Hexagonal LaPt4Pd from first principles

This crystal was built from LaPt4Ni (P6/mmm; itself a constructed crystal) by replacing Ni by Pd.

Our DFT code relaxed the cell in r2SCAN, with our DFT code's soft PAW datasets, plane waves to 500 eV, Gaussian smearing of 0.1 eV. A copy was also relaxed with PBEsol (our DFT code), the machine-learned potential PET-OMat-S and r2SCAN-L (VASP).

Computing times, on virtual CPUs of a shared AMD EPYC server
Method | k-points | One run
r2SCAN (our DFT code) | 7×7×4 | 60 s on 1 CPU
PBEsol (our DFT code) | 7×7×4 | 45 s on 1 CPU
LAK (VASP) | 7×7×4 | not given
r2SCAN-L (VASP) | 7×7×4 | not given
PET-OMat-S | n/a | under 1 s on 1 CPU
One run is the wall time to compute the 12-atom cell from scratch, at fixed geometry with those k-points, plus any analysis of its bands, orbitals and charges, which differs between methods.

r2SCAN-L is an orbital-free form of r2SCAN, which takes the density's Laplacian in place of the kinetic energy density. The density of states is a broadened average over interpolated bands, and can be 20% or more from the value at the Fermi level itself.

data_LaPt4Pd
_symmetry_space_group_name_H-M 'P6/mmm'
_symmetry_Int_Tables_number 191
_cell_length_a 5.404
_cell_length_b 5.404
_cell_length_c 8.822
_cell_angle_alpha 90
_cell_angle_beta 90
_cell_angle_gamma 120
loop_
_atom_site_label
_atom_site_fract_x
_atom_site_fract_y
_atom_site_fract_z
Pd1 0.3333 0.6667 0
La1 0 0 0
La2 0 0 0.5
Pt1 0.3333 0.6667 0.5
Pt2 0 0.5 0.2509

Formation energy (eV/atom): r2SCAN gives −0.804, PBEsol gives −0.711, PET-OMat-S gives −0.761, r2SCAN-L gives −0.764
Volume per atom (Å³): r2SCAN gives 18.59, PBEsol gives 18.19, PET-OMat-S gives 18.90, r2SCAN-L gives 18.97
Bulk modulus (GPa): r2SCAN gives 184, PBEsol gives 194, PET-OMat-S gives 164
Density of states within 0.4 eV of E_F (states/eV per atom): r2SCAN gives 0.64, PBEsol gives 0.67, r2SCAN-L gives 0.69
Shear modulus (GPa): r2SCAN gives 74, PBEsol gives 81, PET-OMat-S gives 72
Debye temperature from elasticity (K): r2SCAN gives 278, PBEsol gives 289, PET-OMat-S gives 273

It has no band gap in r2SCAN, and the states at the Fermi level are mainly Pt d.

At 0 K, PBEsol finds no imaginary vibration at the zone centre.